Relaxed structures: Fm-3m HoS(100) on R3m NiS(11-20)

6 cells of HoS(100) on 5 of NiS(11-20), with [01-1] along [1-105]; the film is strained by +0.2% and −4.8% in the plane and +0.6% along its normal. The learned potential PET-MAD placed the film on the substrate, for up to three pairs of terminations. DFT then relaxed up to 6 Å on each side of the interface, with the rest of the substrate held and the rest of the film rigid, and the same atoms of each slab alone.

The interface (30 Ho, 45 Ni and 75 S atoms), relaxed in r2SCAN+rVV10:
150
Lattice="-5.196 -5.4683 0 10.3921 -5.4683 0 0 0 40.32" pbc="T T F"
S 5.253 -10.03 6.595
S -2.022 -4.561 6.595
S 1.096 -4.561 6.595
S 4.214 -4.561 6.595
S 7.331 -4.561 6.595
Ni -3.618 -6.003 7.355
Ni -0.5 -6.003 7.355
Ni 2.617 -6.003 7.355
Ni 5.735 -6.003 7.355
Ni 8.853 -6.003 7.355
Ni 3.773 -9.172 7.979
Ni -3.502 -3.703 7.979
Ni -0.384 -3.703 7.979
Ni 2.734 -3.703 7.979
Ni 5.851 -3.703 7.979
S 1.038 -7.117 8.305
S 4.156 -7.117 8.305
S 7.273 -7.117 8.305
S -0.001 -1.649 8.305
S 3.116 -1.648 8.305
S 3.642 -9.992 9.993
S -3.632 -4.524 9.993
S -0.515 -4.524 9.993
S 2.603 -4.524 9.993
S 5.721 -4.524 9.993
Ni -2.112 -6.188 10.328
Ni 1.006 -6.188 10.328
Ni 4.123 -6.188 10.328
Ni 7.241 -6.188 10.328
Ni -0.033 -0.72 10.328
Ni 5.193 -9.497 11.561
S -0.593 -7.308 11.561
S 2.525 -7.308 11.561
S 5.643 -7.308 11.561
Ni -2.082 -4.029 11.561
Ni 1.036 -4.029 11.561
Ni 4.153 -4.029 11.561
Ni 7.271 -4.029 11.561
S -1.632 -1.84 11.561
S 1.486 -1.84 11.561
Ni -2.082 -6.188 12.807
Ni 1.036 -6.188 12.807
Ni 4.153 -6.188 12.807
Ni 7.271 -6.188 12.807
Ni -0.003 -0.72 12.807
S 3.564 -10.017 13.154
S -3.71 -4.548 13.154
S -0.593 -4.548 13.154
S 2.525 -4.548 13.154
S 5.643 -4.548 13.154
S -1.637 -7.311 14.682
S 1.486 -7.29 14.72
S 4.608 -7.299 14.712
S 7.723 -7.285 14.716
S 0.445 -1.826 14.7
Ni 6.25 -8.924 15.014
Ni 3.126 -8.924 15.09
Ni -1.03 -3.46 15.076
Ni 2.062 -3.468 15.054
Ni 5.176 -3.457 15.064
S 6.687 -4.597 16.231
Ni 2.1 -1.303 16.242
S 4.65 -10.035 16.262
Ni 0.014 -6.754 16.3
Ni 3.133 -6.762 16.289
Ni 6.222 -6.792 16.293
S -2.659 -4.587 16.309
S 0.47 -4.567 16.329
S 3.559 -4.573 16.334
Ni -1.056 -1.315 16.295
Ni 6.226 -8.985 17.489
Ni -1.002 -3.467 17.595
Ni 2.119 -3.399 17.567
Ni 5.182 -3.409 17.568
Ni 3.309 -8.86 17.654
S -1.589 -7.145 17.874
S 0.513 -1.665 17.866
S 7.775 -7.449 18.033
S 1.597 -7.321 17.957
S 4.762 -7.258 18.036
Ni 7.141 -5.355 18.221
Ni 3.708 -5.354 18.532
Ni -2.461 -5.439 19.048
Ni 1.402 -5.676 19.236
Ni -4.869 -5.437 19.164
S -0.512 -4.636 19.505
S 8.695 -4.638 19.527
S 5.478 -4.572 19.576
S 2.579 -3.987 19.798
S -3.716 -4.119 20.39
Ho 6.56 -6.929 20.474
Ho 0.743 -2.344 20.486
Ho 1.802 -8.072 20.581
Ho -1.497 -5.021 21.854
Ho 4.005 -4.634 21.902
S -1.589 -2.124 21.879
Ho 4.398 -10.257 21.978
S 4.18 -7.455 22.137
S -0.443 -7.53 22.268
S 6.855 -4.835 22.42
S 1.172 -4.226 22.643
S 1.355 -0.737 22.741
Ho -0.503 -2.326 24.252
Ho -0.713 -7.725 24.935
Ho 4.479 -7.667 24.942
S 4.388 -10.479 25.014
S 4.384 -4.964 24.953
S 7.177 -7.764 25.11
Ho -3.413 -5.044 25.142
S -0.837 -4.986 25.096
Ho 1.785 -5.021 25.1
Ho 6.985 -4.994 25.079
S 1.88 -7.739 25.167
S 1.888 -2.322 25.346
Ho 4.432 -10.474 27.872
S -0.764 -7.74 27.872
Ho 1.834 -7.74 27.872
S 4.432 -7.74 27.872
Ho 7.03 -7.74 27.872
S -3.362 -5.005 27.872
Ho -0.764 -5.005 27.872
S 1.834 -5.005 27.872
Ho 4.432 -5.005 27.872
S 7.03 -5.005 27.872
S -0.764 -2.271 27.872
Ho 1.834 -2.271 27.872
S 4.431 -10.475 30.585
S 1.833 -7.741 30.585
S 7.029 -7.741 30.585
S -0.765 -5.007 30.585
S 4.431 -5.007 30.585
S 1.833 -2.273 30.585
Ho -0.765 -7.742 30.689
Ho 4.431 -7.742 30.689
Ho -3.363 -5.007 30.689
Ho 1.833 -5.008 30.689
Ho 7.029 -5.008 30.689
Ho -0.765 -2.273 30.689
Ho 4.43 -10.474 33.23
Ho 1.832 -7.74 33.23
Ho 7.028 -7.74 33.23
Ho -0.766 -5.006 33.23
Ho 4.43 -5.006 33.23
Ho 1.832 -2.272 33.23
S -0.767 -7.74 33.607
S 4.429 -7.74 33.607
S -3.365 -5.006 33.607
S 1.831 -5.006 33.607
S 7.027 -5.006 33.607
S -0.767 -2.272 33.607

The strained slab of Fm-3m HoS(100) alone (30 Ho and 30 S atoms), relaxed in r2SCAN+rVV10:
60
Lattice="-5.196 -5.4683 0 10.3921 -5.4683 0 0 0 25.6" pbc="T T F"
S -0.765 -7.747 7.112
S 4.431 -7.747 7.111
S -3.363 -5.013 7.112
S 1.833 -5.013 7.111
S 7.029 -5.013 7.112
S -0.765 -2.279 7.112
Ho 4.431 -10.481 7.54
Ho 1.833 -7.747 7.54
Ho 7.029 -7.747 7.54
Ho -0.765 -5.013 7.54
Ho 4.431 -5.013 7.54
Ho 1.833 -2.279 7.54
Ho -0.765 -7.747 9.984
Ho 4.431 -7.747 9.984
Ho -3.363 -5.013 9.984
Ho 1.833 -5.013 9.983
Ho 7.029 -5.014 9.984
Ho -0.765 -2.279 9.984
S 4.431 -10.481 10.14
S 1.833 -7.747 10.14
S 7.029 -7.747 10.14
S -0.765 -5.013 10.14
S 4.431 -5.013 10.14
S 1.833 -2.279 10.14
Ho 4.431 -10.481 12.805
S -0.765 -7.747 12.805
Ho 1.833 -7.747 12.805
S 4.431 -7.747 12.805
Ho 7.029 -7.747 12.805
S -3.363 -5.013 12.805
Ho -0.765 -5.013 12.805
S 1.833 -5.013 12.805
Ho 4.431 -5.013 12.805
S 7.029 -5.013 12.805
S -0.765 -2.279 12.805
Ho 1.833 -2.279 12.805
S 4.43 -10.482 15.518
S 1.832 -7.748 15.518
S 7.028 -7.748 15.518
S -0.766 -5.014 15.518
S 4.43 -5.014 15.518
S 1.832 -2.28 15.518
Ho -0.766 -7.749 15.623
Ho 4.431 -7.749 15.623
Ho -3.363 -5.015 15.623
Ho 1.833 -5.015 15.623
Ho 7.029 -5.015 15.623
Ho -0.765 -2.28 15.623
Ho 4.429 -10.481 18.163
Ho 1.831 -7.747 18.163
Ho 7.027 -7.747 18.163
Ho -0.767 -5.013 18.163
Ho 4.429 -5.013 18.163
Ho 1.831 -2.279 18.163
S -0.767 -7.747 18.54
S 4.429 -7.747 18.54
S -3.365 -5.013 18.54
S 1.831 -5.013 18.54
S 7.027 -5.013 18.54
S -0.767 -2.279 18.54

The interface (30 Ho, 45 Ni and 75 S atoms), relaxed in r2SCAN+rVV10:
150
Lattice="-5.196 -5.4683 0 10.3921 -5.4683 0 0 0 40.32" pbc="T T F"
S -4.088 -4.793 6.625
S -0.97 -4.793 6.625
S 2.148 -4.793 6.625
S 5.265 -4.793 6.625
S 8.383 -4.793 6.625
Ni -2.564 -6.23 7.259
Ni 0.554 -6.23 7.259
Ni 3.672 -6.23 7.259
Ni 6.789 -6.23 7.259
Ni -0.485 -0.761 7.259
S -1.021 -7.402 8.179
S 2.096 -7.402 8.179
S 5.214 -7.402 8.179
S 8.332 -7.402 8.179
S 1.057 -1.934 8.179
Ni 5.075 -9.557 8.381
Ni -2.199 -4.088 8.381
Ni 0.918 -4.088 8.381
Ni 4.036 -4.088 8.381
Ni 7.154 -4.088 8.381
Ni -2.069 -6.136 9.723
Ni 1.048 -6.136 9.723
Ni 4.166 -6.136 9.723
Ni 7.283 -6.136 9.723
Ni 0.009 -0.667 9.723
S 3.538 -9.99 9.945
S -3.736 -4.522 9.945
S -0.619 -4.522 9.945
S 2.499 -4.522 9.945
S 5.616 -4.522 9.945
S -1.632 -7.282 11.528
S 1.486 -7.282 11.528
S 4.603 -7.282 11.528
S 7.721 -7.282 11.528
S 0.447 -1.814 11.528
Ni 3.114 -8.922 11.874
Ni 6.232 -8.922 11.874
Ni -1.043 -3.454 11.874
Ni 2.075 -3.454 11.874
Ni 5.193 -3.454 11.874
S 4.603 -10.042 13.121
Ni -0.004 -6.763 13.121
Ni 3.114 -6.763 13.121
Ni 6.232 -6.763 13.121
S -2.671 -4.574 13.121
S 0.446 -4.574 13.121
S 3.564 -4.574 13.121
S 6.682 -4.574 13.121
Ni -1.043 -1.295 13.121
Ni 2.075 -1.295 13.121
Ni 3.114 -8.922 14.368
Ni 6.232 -8.922 14.368
Ni -1.043 -3.454 14.368
Ni 2.075 -3.454 14.368
Ni 5.193 -3.454 14.368
S -1.607 -7.301 14.733
S 1.508 -7.279 14.71
S 4.607 -7.306 14.727
S 7.765 -7.258 14.723
S 0.501 -1.883 14.78
S 5.464 -4.681 16.17
S -3.804 -4.599 16.222
S -0.711 -4.623 16.292
S 3.275 -9.759 16.422
S 2.417 -4.43 16.351
Ni -2.169 -6.183 16.548
Ni 1.146 -6.118 16.483
Ni 3.905 -6.127 16.496
Ni 7.288 -6.058 16.489
Ni 0.503 -0.975 16.717
Ni 5.034 -9.59 17.622
Ni 0.713 -4.153 17.802
Ni -2.381 -4.138 17.779
Ni 4.052 -4.051 17.766
Ni 6.699 -4.069 17.797
S 7.591 -7.527 18.113
S 4.51 -7.557 18.25
S 1.259 -7.429 18.211
S 3.485 -2.014 18.379
Ni 9.106 -6.072 18.631
S 0.3 -2.17 18.556
Ni 2.914 -6.271 18.977
Ni 6.083 -6.317 19.075
Ni -3.35 -6.234 19.154
Ni -0.213 -6.204 19.246
S 5.387 -10.31 19.705
S 4.545 -4.974 19.719
S 7.591 -4.832 19.723
S 1.485 -4.86 19.802
S -1.846 -4.815 19.912
Ho -1.64 -2.251 20.662
Ho 3.809 -8.233 20.873
Ho 3.303 -2.903 20.906
Ho 6.203 -5.387 22.006
Ho -4.013 -5.433 22.058
S 1.163 -8.235 22.284
S 6.319 -8.159 22.283
Ho 0.897 -5.538 22.253
S 0.775 -2.765 22.308
S 3.563 -5.639 22.531
S 8.889 -5.526 22.506
S -1.599 -6.277 22.671
Ho 1.037 -8.318 25.06
Ho 6.234 -8.297 25.071
S -4.165 -5.565 25.075
S 1.02 -5.578 25.105
S 6.226 -5.571 25.051
Ho 8.829 -5.603 25.146
Ho 1.018 -2.833 25.058
S 3.637 -8.339 25.155
Ho -1.576 -5.625 25.195
Ho 3.621 -5.614 25.163
S -1.57 -2.88 25.154
S 3.627 -2.911 25.226
S 1.03 -8.336 27.901
Ho 3.628 -8.336 27.901
S 6.226 -8.336 27.901
Ho -4.166 -5.602 27.901
S -1.568 -5.602 27.901
Ho 1.03 -5.602 27.901
S 3.628 -5.602 27.901
Ho 6.226 -5.602 27.901
S 8.825 -5.602 27.901
Ho -1.568 -2.868 27.901
S 1.03 -2.868 27.901
Ho 3.628 -2.868 27.901
S 3.627 -8.337 30.614
S -4.167 -5.603 30.614
S 1.029 -5.603 30.614
S 6.225 -5.603 30.614
S -1.569 -2.869 30.614
S 3.627 -2.869 30.614
Ho 1.03 -8.338 30.719
Ho 6.226 -8.338 30.719
Ho -1.568 -5.604 30.719
Ho 3.628 -5.604 30.719
Ho 8.824 -5.604 30.719
Ho 1.03 -2.869 30.719
Ho 3.626 -8.336 33.259
Ho -4.168 -5.602 33.259
Ho 1.028 -5.602 33.259
Ho 6.224 -5.602 33.259
Ho -1.57 -2.868 33.259
Ho 3.626 -2.868 33.259
S 1.028 -8.336 33.636
S 6.224 -8.336 33.636
S -1.57 -5.602 33.636
S 3.626 -5.602 33.636
S 8.822 -5.602 33.636
S 1.028 -2.868 33.636

The interface (30 Ho, 45 Ni and 75 S atoms), relaxed in r2SCAN+rVV10:
150
Lattice="-5.196 -5.4683 0 10.3921 -5.4683 0 0 0 40.32" pbc="T T F"
S 0.726 -7.311 6.725
S 3.844 -7.311 6.725
S 6.961 -7.311 6.725
S -0.313 -1.843 6.725
S 2.804 -1.843 6.725
Ni 2.257 -8.627 7.378
Ni 5.375 -8.627 7.378
Ni -1.9 -3.159 7.378
Ni 1.218 -3.159 7.378
Ni 4.335 -3.159 7.378
S 3.771 -9.979 8.278
S -3.503 -4.511 8.278
S -0.386 -4.511 8.278
S 2.732 -4.511 8.278
S 5.85 -4.511 8.278
Ni -2.213 -6.294 8.693
Ni 0.904 -6.294 8.693
Ni 4.022 -6.294 8.693
Ni 7.139 -6.294 8.693
Ni -0.135 -0.826 8.693
Ni 5.257 -9.51 9.941
Ni -2.018 -4.042 9.941
Ni 1.1 -4.042 9.941
Ni 4.217 -4.042 9.941
Ni 7.335 -4.042 9.941
S -0.675 -7.311 9.976
S 2.443 -7.311 9.976
S 5.561 -7.311 9.976
S -1.714 -1.842 9.976
S 1.404 -1.842 9.976
Ni -2.119 -6.175 11.188
Ni 0.999 -6.175 11.188
Ni 4.117 -6.175 11.188
Ni 7.234 -6.175 11.188
Ni -0.04 -0.707 11.188
S 3.564 -10.017 11.538
S -3.71 -4.548 11.538
S -0.593 -4.548 11.538
S 2.525 -4.548 11.538
S 5.643 -4.548 11.538
S -1.632 -7.282 13.087
S 1.486 -7.282 13.087
S 4.603 -7.282 13.087
S 7.721 -7.282 13.087
S 0.447 -1.814 13.087
Ni 3.114 -8.922 13.433
Ni 6.232 -8.922 13.433
Ni -1.043 -3.454 13.433
Ni 2.075 -3.454 13.433
Ni 5.193 -3.454 13.433
S 4.616 -10.046 14.656
Ni -0.006 -6.77 14.677
Ni 3.133 -6.775 14.693
Ni 6.24 -6.77 14.693
S -2.671 -4.577 14.712
S 0.444 -4.577 14.69
S 3.586 -4.581 14.65
S 6.671 -4.579 14.707
Ni -1.047 -1.302 14.678
Ni 2.078 -1.297 14.678
Ni 3.111 -8.934 15.91
Ni 6.221 -8.935 15.928
Ni -1.042 -3.453 15.93
Ni 2.078 -3.456 15.909
Ni 5.164 -3.461 15.935
S -1.624 -7.264 16.288
S 1.478 -7.319 16.271
S 4.657 -7.317 16.338
S 7.72 -7.315 16.307
S 0.469 -1.815 16.273
S 2.623 -4.869 17.589
S 8.743 -4.789 17.658
S -0.529 -4.522 17.887
S -3.765 -4.454 17.965
S 5.689 -4.478 18
Ni 0.943 -6.143 18.232
Ni -0.003 -0.662 18.246
Ni -2.116 -6.064 18.267
Ni 4.312 -6.195 18.367
Ni 7.146 -6.127 18.366
Ni 1.338 -3.828 18.924
Ni 3.867 -3.741 18.99
Ni 2.328 -9.265 19.099
Ni 4.838 -9.226 19.09
Ni -2.06 -3.806 19.179
S 2.479 -7.193 19.377
S 1.508 -1.774 19.379
S -0.667 -7.228 19.451
S -1.632 -1.753 19.453
S 5.585 -7.355 19.921
Ho 5.661 -4.894 20.805
Ho 0.478 -5.416 21.05
Ho 0.172 -0.119 21.08
Ho 2.971 -2.557 21.544
Ho 3.218 -8.016 21.712
Ho -2.402 -2.618 21.811
S -2.177 -5.398 22.198
S 3.1 -5.277 22.244
S 0.492 -8.009 22.34
S 8.023 -5.372 22.297
S 0.319 -2.746 22.319
S 5.574 -8.79 22.601
Ho 0.401 -8.182 25.031
S 2.997 -8.167 24.985
S 0.403 -5.452 25.02
S 5.595 -5.458 25.034
Ho -2.199 -5.444 24.964
Ho 3.005 -5.428 24.99
Ho 8.186 -5.439 25.012
S -2.203 -2.711 24.967
Ho 0.397 -2.733 25.022
S 2.998 -2.703 24.961
Ho 5.593 -8.197 25.113
S -4.797 -5.498 25.103
S 0.399 -8.192 27.795
Ho 2.997 -8.192 27.795
S 5.595 -8.192 27.795
Ho -4.797 -5.458 27.795
S -2.199 -5.458 27.795
Ho 0.399 -5.458 27.795
S 2.997 -5.458 27.795
Ho 5.595 -5.458 27.795
S 8.193 -5.458 27.795
Ho -2.199 -2.724 27.795
S 0.399 -2.724 27.795
Ho 2.997 -2.724 27.795
S 2.995 -8.194 30.508
S -4.799 -5.46 30.508
S 0.397 -5.46 30.508
S 5.593 -5.46 30.508
S -2.201 -2.725 30.508
S 2.995 -2.725 30.508
Ho 0.398 -8.194 30.613
Ho 5.594 -8.194 30.613
Ho -2.2 -5.46 30.613
Ho 2.996 -5.46 30.613
Ho 8.192 -5.46 30.613
Ho 0.398 -2.726 30.613
Ho 2.995 -8.193 33.153
Ho -4.799 -5.458 33.153
Ho 0.397 -5.458 33.153
Ho 5.593 -5.458 33.153
Ho -2.201 -2.724 33.153
Ho 2.995 -2.724 33.153
S 0.396 -8.193 33.53
S 5.592 -8.193 33.53
S -2.202 -5.458 33.53
S 2.994 -5.458 33.53
S 8.19 -5.458 33.53
S 0.396 -2.724 33.53
